Relaxed structures: P-31m Li2ZrF6(10-10) on R-3c AlF3(01-12)

1 cell of Li2ZrF6(10-10) on 1 of AlF3(01-12), with [0001] along [2-1-10]; the film is strained by +4.0% and +1.9% in the plane and −1.8% along its normal. The learned potential PET-MAD placed the film on the substrate, for up to three pairs of terminations. DFT then relaxed up to 6 Å on each side of the interface, with the rest of the substrate held and the rest of the film rigid, and the same atoms of each slab alone.

The interface (12 Al, 66 F, 10 Li and 5 Zr atoms), relaxed in r2SCAN+rVV10:
93
Lattice="4.7951 0 0 0 4.9969 0 0 0 56" pbc="T T F"
F 4.311 1.122 7.486
F 1.106 4.502 8.812
F 1.519 2.048 8.867
Al 0.034 0.986 9.068
Al 2.393 3.463 9.416
F 3.426 4.879 9.529
F 3.85 2.482 9.578
F 0.468 0.884 10.921
F 1.852 3.39 11.06
F 3.352 1.811 12.362
F 3.835 4.304 12.359
Al 0.007 0.793 12.681
Al 2.402 3.288 12.76
F 0.957 2.273 13.078
F 1.441 4.771 13.078
F 4.311 0.692 14.457
F 2.882 3.191 14.457
F 1.441 1.61 15.836
F 0.957 4.108 15.836
Al 0 0.593 16.186
Al 2.398 3.092 16.186
F 3.839 2.075 16.535
F 3.354 4.573 16.535
F 0.484 0.494 17.914
F 1.913 2.993 17.914
F 3.354 1.412 19.294
F 3.839 3.911 19.294
Al 0 0.395 19.643
Al 2.398 2.894 19.643
F 0.957 1.877 19.992
F 1.441 4.376 19.992
F 4.311 0.297 21.372
F 2.882 2.795 21.372
F 1.447 1.208 22.736
F 0.955 3.707 22.766
Al 0.004 0.198 23.107
Al 2.399 2.691 23.099
F 3.844 1.682 23.45
F 3.352 4.179 23.457
F 0.5 0.138 24.84
F 1.903 2.556 24.828
F 3.866 3.503 26.118
F 3.344 0.965 26.221
Al 2.438 2.491 26.535
Al 4.792 4.971 26.574
F 1.437 3.964 26.868
F 0.934 1.479 26.989
F 2.911 2.469 28.198
F 4.334 4.743 28.353
Li 1.377 2.07 29.155
F 1.92 0.324 29.271
Zr 3.513 4.848 30.308
F 4.7 1.522 30.364
F 2.418 3.138 30.565
F 0.055 4.015 31.6
F 2.432 0.662 31.797
Li 1.168 2.344 31.827
Li 1.196 4.824 33.149
F 0.022 1.496 33.178
F 2.342 3.166 33.218
F 2.353 0.694 34.568
Zr 3.58 2.314 34.568
F 0.017 3.933 34.567
F 0.015 1.492 35.957
F 2.349 3.132 35.957
Li 1.182 4.81 35.962
Li 1.183 2.312 37.35
F 2.349 0.632 37.351
F 0.014 3.989 37.352
F 0.017 1.434 38.74
F 2.353 3.192 38.742
Zr 3.58 4.812 38.742
F 2.349 0.634 40.13
Li 1.182 2.312 40.135
F 0.015 3.99 40.131
F 0.014 1.491 41.526
F 2.349 3.13 41.524
Li 1.183 4.81 41.523
F 2.353 0.694 42.915
Zr 3.58 2.314 42.915
F 0.017 3.933 42.914
F 0.011 1.486 44.308
F 2.354 3.14 44.307
Li 1.181 4.809 44.328
F 2.365 0.638 45.722
Li 1.182 2.311 45.659
F 4.794 3.984 45.72
F 0.069 1.393 47.128
F 2.296 3.229 47.129
Zr 3.58 4.81 47.138
Li 1.183 2.312 48.319
F 2.482 0.812 48.49
F 4.674 3.807 48.491

The strained slab of P-31m Li2ZrF6(10-10) alone (30 F, 10 Li and 5 Zr atoms), relaxed in r2SCAN+rVV10:
45
Lattice="4.7951 0 0 0 4.9969 0 0 0 33.6" pbc="T T F"
F 2.494 0.816 7.057
F 4.671 3.82 7.057
Li 1.185 2.319 7.217
F 0.077 1.398 8.42
F 2.293 3.239 8.419
Zr 3.583 4.817 8.413
F 2.369 0.648 9.83
F 0.002 3.988 9.829
Li 1.185 2.318 9.883
F 0.01 1.489 11.236
F 2.362 3.147 11.235
Li 1.186 4.817 11.212
F 2.356 0.698 12.627
Zr 3.583 2.318 12.627
F 0.02 3.937 12.626
F 0.018 1.496 14.016
F 2.352 3.137 14.015
Li 1.185 4.815 14.02
F 2.352 0.636 15.409
Li 1.186 2.316 15.409
F 0.017 3.994 15.411
F 0.02 1.438 16.799
F 2.356 3.196 16.8
Zr 3.583 4.817 16.8
F 2.352 0.638 18.189
Li 1.185 2.316 18.194
F 0.018 3.994 18.189
F 0.017 1.495 19.584
F 2.352 3.134 19.583
Li 1.186 4.814 19.582
F 2.356 0.698 20.974
Zr 3.583 2.318 20.974
F 0.02 3.937 20.973
F 0.014 1.49 22.366
F 2.357 3.144 22.365
Li 1.184 4.813 22.387
Li 1.185 2.315 23.717
F 2.368 0.642 23.78
F 0.002 3.989 23.779
F 0.072 1.397 25.187
F 2.299 3.233 25.188
Zr 3.583 4.814 25.196
Li 1.186 2.317 26.378
F 2.485 0.816 26.548
F 4.677 3.811 26.55
